Relaxed surfaces of CaCu2Al3 (P6/mmm)

Miller indices refer to the conventional cell with roughly a = 5.4 Å, c = 4.1 Å. A slab's termination, or an adsorbate's site, needn't be the most stable one. Unless it was free, the lattice is the bulk crystal's, which may come from another functional.

A (10-10) slab (9 Al, 3 Ca and 6 Cu atoms), relaxed in r2SCAN with the first 6 atoms held:
18
Lattice="4.0466 0 0 0 5.384 0 0 0 27.4538" pbc="T T F"
Cu 0 2.692 12.173
Al 2.023 1.346 12.95
Al 2.023 4.038 12.95
Cu 0 0 13.727
Al 2.023 0 15.281
Ca 0 2.692 15.281
Cu 0 0 7.905
Al 2.023 1.352 8.193
Al 2.023 4.032 8.193
Cu 0 2.692 8.791
Al 2.023 2.692 10.558
Ca 0 0 10.678
Cu 0 0 16.8
Al 2.023 1.342 17.636
Al 2.023 4.042 17.636
Cu 0 2.692 18.35
Ca 0 0 19.894
Al 2.023 2.692 19.955

A (20-21) slab (36 Al, 12 Ca and 24 Cu atoms), relaxed in r2SCAN:
72
Lattice="9.7205 0 0 -2.9821 10.3468 0 0 0 27.1404" pbc="T T F"
Ca 6.676 10.327 7.62
Cu 1.783 8.93 8.434
Al 6.515 0.466 8.452
Al 0.916 3.015 8.451
Al 5.759 3.064 8.459
Cu 3.292 3.74 8.471
Al 5.008 5.643 8.457
Al 4.272 8.245 8.454
Al -0.602 8.282 8.451
Cu 8.155 2.367 8.902
Cu 6.678 7.499 8.885
Ca 3.338 0.962 9.518
Ca 1.826 6.132 9.465
Cu 6.823 4.77 9.988
Cu 5.232 9.92 10.207
Al 0.204 1.454 10.522
Al -0.532 4.045 10.473
Al -1.281 6.64 10.469
Al -2.04 9.222 10.515
Al 4.403 4.072 10.594
Al 2.853 9.226 10.564
Cu 1.89 3.369 10.845
Cu 0.393 8.502 10.871
Ca 6.729 1.951 11.544
Ca 5.25 7.105 11.52
Cu 0.373 5.714 12.229
Cu 1.864 0.531 12.268
Al 7.649 5.01 12.473
Al 6.18 10.182 12.525
Al 3.544 2.426 12.552
Al 2.794 5.004 12.566
Al 2.044 7.597 12.572
Al 1.31 10.181 12.559
Cu 3.747 9.481 12.923
Cu 5.215 4.308 12.978
Ca 0.393 2.922 13.563
Ca -1.109 8.077 13.578
Cu 5.257 1.519 14.217
Cu 3.789 6.692 14.163
Al 2.824 0.818 14.616
Al 7.694 0.818 14.582
Al 6.959 3.402 14.568
Al 6.209 5.996 14.574
Al 5.459 8.574 14.588
Al 1.355 5.99 14.667
Cu 0.402 0.122 14.872
Cu -1.089 5.286 14.911
Ca 3.754 3.895 15.62
Ca 2.275 9.049 15.597
Cu 8.61 2.498 16.269
Cu 7.113 7.631 16.295
Al 4.601 6.927 16.546
Al 1.323 1.778 16.625
Al 6.151 1.774 16.576
Al -0.921 9.546 16.618
Al 0.564 4.359 16.671
Al -0.184 6.954 16.667
Cu 3.771 1.079 16.933
Cu 2.181 6.23 17.152
Ca 5.666 10.038 17.622
Ca 7.178 4.867 17.676
Cu 0.848 8.632 18.239
Cu 2.325 3.501 18.255
Al 5.471 0.187 18.688
Cu 7.221 2.07 18.707
Al -0.115 2.718 18.689
Al 4.732 2.755 18.686
Al 3.995 5.356 18.683
Cu 5.712 7.259 18.669
Al 3.245 7.935 18.682
Al -1.633 7.984 18.689
Ca 2.328 0.673 19.521

A (11-21) slab (30 Al, 10 Ca and 20 Cu atoms), relaxed in r2SCAN:
60
Lattice="6.7351 0 0 -0.5587 13.4587 0 0 0 26.2267" pbc="T T F"
Al 6.734 0.002 7.804
Al 0.852 2.35 8.55
Ca 4.302 2.376 8.542
Al 3.863 12.518 8.536
Al 4.16 5.763 8.568
Al 0.588 9.052 8.559
Ca 3.975 9.065 8.551
Cu 2.192 0.274 8.82
Cu 6.324 4.599 8.812
Cu 1.871 6.953 8.785
Cu 6 11.236 8.779
Al 1.7 11.3 9.542
Al 1.988 4.547 9.57
Cu 2.197 2.229 10.771
Cu 4.287 4.441 10.808
Cu 1.898 8.993 10.796
Cu 4.041 11.194 10.758
Al -0.105 3.33 10.88
Al 3.131 6.718 10.863
Ca 6.441 6.739 10.869
Al -0.404 10.043 10.878
Al 2.866 13.429 10.898
Ca -0.542 13.455 10.989
Al 4.426 2.217 12.003
Al 4.14 8.954 11.972
Al 2.284 1.049 13.136
Cu -0.02 2.141 13.123
Ca 2.152 4.397 13.113
Al 5.52 4.397 13.113
Cu 4.324 6.653 13.104
Al 2.019 7.745 13.09
Cu -0.301 8.852 13.103
Ca 1.873 11.126 13.113
Al 5.24 11.126 13.113
Cu 4.046 13.4 13.124
Al -0.122 6.576 14.224
Al -0.394 13.299 14.255
Ca 4.287 8.797 15.238
Al 4.409 5.464 15.346
Al 0.879 8.824 15.328
Al 4.149 12.209 15.349
Al 1.173 2.076 15.364
Ca 4.598 2.055 15.358
Cu 0.017 4.353 15.418
Cu 1.847 13.259 15.43
Cu 2.107 6.565 15.456
Cu -0.295 11.058 15.469
Al 2.316 4.247 16.656
Al 2.045 10.953 16.684
Cu 2.433 1.841 17.441
Cu 4.715 4.195 17.414
Cu 2.112 8.52 17.406
Cu 4.48 11.017 17.448
Al 0.144 3.031 17.658
Ca 0.001 6.417 17.685
Al 3.452 6.444 17.677
Al -0.118 9.735 17.691
Ca -0.23 13.187 17.676
Al 3.157 13.2 17.667
Al 4.305 8.791 18.423

A (30-31) slab (24 Al, 8 Ca and 16 Cu atoms), relaxed in r2SCAN with the first 17 atoms held:
48
Lattice="5.384 0 0 2.692 13.0044 0 0 0 26.6271" pbc="T T F"
Cu 5.384 2.663 11.863
Al 1.346 4.83 11.863
Al 4.038 4.83 11.863
Cu 2.692 6.998 11.863
Ca 5.384 11.333 11.863
Al 5.384 0.217 12.588
Ca 2.692 2.106 13.314
Cu 5.384 6.441 13.314
Al 4.038 8.608 13.314
Al 6.73 8.608 13.314
Cu 2.692 10.775 13.314
Al 5.384 3.995 14.039
Cu 5.384 1.549 14.764
Ca 2.692 5.883 14.764
Cu 5.384 10.218 14.764
Al 4.038 12.386 14.764
Al 6.73 12.386 14.764
Ca 2.691 12.98 7.672
Al 2.692 1.8 8.217
Al 4.026 10.211 8.899
Al 6.74 10.212 8.902
Ca 5.383 3.719 8.988
Cu 5.382 12.326 9.037
Cu 2.691 8.063 9.187
Al 2.689 5.661 9.644
Al 1.348 1.05 10.402
Al 4.035 1.049 10.402
Cu 2.691 3.226 10.376
Ca 5.383 7.507 10.394
Cu 2.692 11.865 10.429
Al 2.693 9.466 11.157
Al 5.385 7.799 15.567
Cu 2.692 0.976 16.206
Al 1.347 3.16 16.237
Al 4.039 3.16 16.236
Ca 2.692 9.679 16.188
Cu 5.384 5.329 16.285
Al 5.384 11.45 16.924
Cu 2.694 4.793 17.539
Ca 5.385 0.517 17.72
Al 4.031 6.893 17.776
Al 6.738 6.893 17.778
Cu 5.383 9.007 18.017
Al 2.696 2.372 18.423
Cu 2.692 8.766 18.8
Cu 5.384 12.961 18.817
Al 4.054 10.832 19.197
Al 6.713 10.83 19.198
